Relaxed structures: Fm-3m TmN(100) on Fd-3m Ge(111)

6 cells of TmN(100) on 5 of Ge(111), with [01-1] along [1-21]; the film is strained by +2.6% and −1.3% in the plane and −0.1% along its normal. The learned potential PET-MAD placed the film on the substrate, for up to three pairs of terminations. DFT then relaxed up to 6 Å on each side of the interface, with the rest of the substrate held and the rest of the film rigid, and the same atoms of each slab alone.

The interface (70 Ge, 5 H, 60 N and 60 Tm atoms), relaxed in r2SCAN+rVV10:
195
Lattice="0 6.9296 0 -10.002 -3.4648 0 0 0 60.48" pbc="T T F"
H -7.991 -2.309 7.185
H -9.992 1.156 7.185
H -5.991 1.156 7.185
H -1.99 1.156 7.185
H -3.99 4.621 7.185
Ge -7.993 -2.308 8.727
Ge -9.993 1.157 8.727
Ge -5.992 1.157 8.727
Ge -1.992 1.157 8.727
Ge -3.992 4.622 8.727
Ge -9.994 -1.153 9.506
Ge -5.993 -1.153 9.506
Ge -7.994 2.312 9.506
Ge -3.993 2.312 9.506
Ge -1.992 5.776 9.506
Ge -9.995 -1.154 11.951
Ge -5.994 -1.154 11.951
Ge -7.994 2.31 11.951
Ge -3.993 2.311 11.951
Ge -1.993 5.775 11.951
Ge -7.995 0 12.773
Ge -3.994 0 12.773
Ge -9.995 3.465 12.773
Ge -5.994 3.465 12.773
Ge -1.993 3.465 12.773
Ge -8.002 0 15.223
Ge -4.001 0 15.223
Ge 0 0 15.223
Ge -6.001 3.465 15.223
Ge -2 3.465 15.223
Ge -8.002 -2.31 16.039
Ge -6.001 1.155 16.039
Ge -2 1.155 16.039
Ge -4.001 4.62 16.039
Ge 0 4.62 16.039
Ge -8.002 -2.31 18.489
Ge -6.001 1.155 18.489
Ge -2 1.155 18.489
Ge -4.001 4.62 18.489
Ge 0 4.62 18.489
Ge -6.001 -1.155 19.306
Ge -8.002 2.31 19.306
Ge -4.001 2.31 19.306
Ge 0 2.31 19.306
Ge -2 5.775 19.306
Ge -6.001 -1.155 21.756
Ge -8.002 2.31 21.756
Ge -4.001 2.31 21.756
Ge 0 2.31 21.756
Ge -2 5.775 21.756
Ge -8.002 0 22.572
Ge -4.001 0 22.572
Ge 0 0 22.572
Ge -6.001 3.465 22.572
Ge -2 3.465 22.572
Ge -7.96 0.021 25.011
Ge -2.059 3.487 25.011
Ge -0.008 6.921 25.033
Ge -3.998 -0.009 25.053
Ge -6.02 3.456 25.054
Ge -0.008 4.564 25.736
Ge -8.023 -2.271 25.823
Ge -1.994 1.194 25.822
Ge -5.954 1.157 25.931
Ge -4.063 4.622 25.932
Ge -0.014 4.704 28.126
Ge -8.087 -2.252 28.273
Ge -1.946 1.213 28.272
Ge -5.973 1.312 28.424
Ge -4.057 4.778 28.426
Ge -8.077 2.375 29.057
Ge -1.948 5.841 29.058
Ge -6.232 -1.026 29.317
Ge -3.797 2.439 29.318
Ge -0.014 2.45 29.282
N -6.638 -0.987 31.272
N -3.399 2.476 31.273
N -0.018 2.489 31.256
Tm -8.333 -2.825 31.456
Tm -1.701 0.639 31.455
Tm -8.352 0.875 31.484
Tm -1.69 4.34 31.485
Tm -5.025 0.754 31.585
Tm -5.012 4.218 31.586
N -3.432 -0.95 31.684
N -6.604 2.52 31.684
N -0.016 5.957 31.679
N -8.351 -2.663 33.805
N -8.346 0.723 33.801
N -5.021 0.763 33.848
N -1.686 0.801 33.806
N -1.691 4.187 33.8
Tm -6.702 -0.979 33.917
Tm -3.352 -0.972 33.896
Tm -6.686 2.491 33.896
Tm -3.335 2.488 33.917
Tm -0.018 2.485 33.866
N -5.016 4.229 33.851
Tm -0.018 5.965 33.889
Tm -8.353 -2.704 36.239
N -6.686 -0.972 36.239
N -3.352 -0.972 36.239
Tm -8.353 0.761 36.239
Tm -5.019 0.761 36.239
Tm -1.685 0.761 36.239
N -6.686 2.493 36.239
N -3.352 2.493 36.239
N -0.018 2.493 36.239
Tm -5.019 4.226 36.239
Tm -1.685 4.226 36.239
N -0.018 5.958 36.239
N -8.353 -2.704 38.626
Tm -6.686 -0.972 38.626
Tm -3.352 -0.972 38.626
N -8.353 0.761 38.626
N -5.019 0.761 38.626
N -1.685 0.761 38.626
Tm -6.686 2.493 38.626
Tm -3.352 2.493 38.626
Tm -0.018 2.493 38.626
N -5.019 4.226 38.626
N -1.685 4.226 38.626
Tm -0.018 5.958 38.626
Tm -8.353 -2.704 41.012
N -6.686 -0.972 41.012
N -3.352 -0.972 41.012
Tm -8.353 0.761 41.012
Tm -5.019 0.761 41.012
Tm -1.685 0.761 41.012
N -6.686 2.493 41.012
N -3.352 2.493 41.012
N -0.018 2.493 41.012
Tm -5.019 4.226 41.012
Tm -1.685 4.226 41.012
N -0.018 5.958 41.012
N -8.353 -2.704 43.399
Tm -6.686 -0.972 43.399
Tm -3.352 -0.972 43.399
N -8.353 0.761 43.399
N -5.019 0.761 43.399
N -1.685 0.761 43.399
Tm -6.686 2.493 43.399
Tm -3.352 2.493 43.399
Tm -0.018 2.493 43.399
N -5.019 4.226 43.399
N -1.685 4.226 43.399
Tm -0.018 5.958 43.399
Tm -8.353 -2.704 45.786
N -6.686 -0.972 45.786
N -3.352 -0.972 45.786
Tm -8.353 0.761 45.786
Tm -5.019 0.761 45.786
Tm -1.685 0.761 45.786
N -6.686 2.493 45.786
N -3.352 2.493 45.786
N -0.018 2.493 45.786
Tm -5.019 4.226 45.786
Tm -1.685 4.226 45.786
N -0.018 5.958 45.786
N -8.353 -2.704 48.173
Tm -6.686 -0.972 48.173
Tm -3.352 -0.972 48.173
N -8.353 0.761 48.173
N -5.019 0.761 48.173
N -1.685 0.761 48.173
Tm -6.686 2.493 48.173
Tm -3.352 2.493 48.173
Tm -0.018 2.493 48.173
N -5.019 4.226 48.173
N -1.685 4.226 48.173
Tm -0.018 5.958 48.173
Tm -8.351 -2.705 50.656
N -6.689 -0.971 50.675
N -3.355 -0.971 50.675
Tm -8.351 0.76 50.656
Tm -5.017 0.76 50.656
Tm -1.683 0.76 50.656
N -6.689 2.494 50.675
N -3.355 2.494 50.675
N -0.021 2.494 50.675
Tm -5.017 4.225 50.656
Tm -1.683 4.225 50.656
N -0.021 5.958 50.675
N -8.356 -2.707 53.017
N -8.356 0.758 53.017
N -5.022 0.758 53.017
N -1.688 0.758 53.017
N -5.022 4.223 53.017
N -1.688 4.223 53.017
Tm -6.686 -0.974 53.065
Tm -3.352 -0.974 53.065
Tm -6.686 2.491 53.065
Tm -3.352 2.491 53.065
Tm -0.018 2.491 53.065
Tm -0.018 5.956 53.065

The strained slab of Fm-3m TmN(100) alone (60 N and 60 Tm atoms), relaxed in r2SCAN+rVV10:
120
Lattice="0 6.9296 0 -10.002 -3.4648 0 0 0 35.84" pbc="T T F"
Tm -8.358 -2.696 7.253
N -6.693 -0.964 7.285
N -3.359 -0.964 7.285
Tm -8.358 0.768 7.253
Tm -5.024 0.768 7.253
Tm -1.69 0.768 7.253
N -6.693 2.5 7.285
N -3.359 2.501 7.285
N -0.025 2.501 7.285
Tm -5.024 4.233 7.253
Tm -1.69 4.233 7.253
N -0.025 5.965 7.285
N -8.359 -2.696 9.554
Tm -6.691 -0.964 9.57
Tm -3.357 -0.964 9.57
N -8.359 0.769 9.554
N -5.025 0.769 9.554
N -1.691 0.768 9.554
Tm -6.691 2.5 9.57
Tm -3.357 2.501 9.57
Tm -0.023 2.501 9.57
N -5.025 4.233 9.554
N -1.691 4.233 9.554
Tm -0.023 5.965 9.57
Tm -8.358 -2.696 11.952
N -6.691 -0.964 11.952
N -3.357 -0.964 11.952
Tm -8.358 0.768 11.952
Tm -5.024 0.768 11.952
Tm -1.69 0.768 11.952
N -6.691 2.501 11.952
N -3.357 2.501 11.952
N -0.023 2.501 11.952
Tm -5.024 4.233 11.952
Tm -1.69 4.233 11.952
N -0.023 5.966 11.952
N -8.358 -2.696 14.339
Tm -6.691 -0.964 14.339
Tm -3.357 -0.964 14.339
N -8.358 0.768 14.339
N -5.024 0.768 14.339
N -1.69 0.768 14.339
Tm -6.691 2.501 14.339
Tm -3.357 2.501 14.339
Tm -0.023 2.501 14.339
N -5.024 4.233 14.339
N -1.69 4.233 14.339
Tm -0.023 5.966 14.339
Tm -8.358 -2.696 16.726
N -6.691 -0.964 16.726
N -3.357 -0.964 16.726
Tm -8.358 0.768 16.726
Tm -5.024 0.768 16.726
Tm -1.69 0.768 16.726
N -6.691 2.501 16.726
N -3.357 2.501 16.726
N -0.023 2.501 16.726
Tm -5.024 4.233 16.726
Tm -1.69 4.233 16.726
N -0.023 5.966 16.726
N -8.358 -2.696 19.113
Tm -6.691 -0.964 19.113
Tm -3.357 -0.964 19.113
N -8.358 0.768 19.113
N -5.024 0.768 19.113
N -1.69 0.768 19.113
Tm -6.691 2.501 19.113
Tm -3.357 2.501 19.113
Tm -0.023 2.501 19.113
N -5.024 4.233 19.113
N -1.69 4.233 19.113
Tm -0.023 5.966 19.113
Tm -8.358 -2.696 21.5
N -6.691 -0.964 21.5
N -3.357 -0.964 21.5
Tm -8.358 0.768 21.5
Tm -5.024 0.768 21.5
Tm -1.69 0.768 21.5
N -6.691 2.501 21.5
N -3.357 2.501 21.5
N -0.023 2.501 21.5
Tm -5.024 4.233 21.5
Tm -1.69 4.233 21.5
N -0.023 5.966 21.5
N -8.358 -2.696 23.886
Tm -6.691 -0.964 23.886
Tm -3.357 -0.964 23.886
N -8.358 0.768 23.886
N -5.024 0.768 23.886
N -1.69 0.768 23.886
Tm -6.691 2.501 23.886
Tm -3.357 2.501 23.886
Tm -0.023 2.501 23.886
N -5.024 4.233 23.886
N -1.69 4.233 23.886
Tm -0.023 5.966 23.886
Tm -8.356 -2.697 26.37
N -6.695 -0.964 26.389
N -3.361 -0.964 26.389
Tm -8.356 0.768 26.37
Tm -5.022 0.768 26.37
Tm -1.688 0.768 26.37
N -6.695 2.501 26.389
N -3.361 2.501 26.389
N -0.027 2.501 26.389
Tm -5.022 4.232 26.37
Tm -1.688 4.233 26.37
N -0.027 5.966 26.389
N -8.362 -2.699 28.73
N -8.362 0.766 28.73
N -5.028 0.766 28.73
N -1.694 0.766 28.73
N -5.028 4.23 28.73
N -1.694 4.231 28.73
Tm -6.691 -0.966 28.778
Tm -3.357 -0.966 28.778
Tm -6.691 2.499 28.778
Tm -3.357 2.499 28.778
Tm -0.023 2.499 28.778
Tm -0.023 5.963 28.778
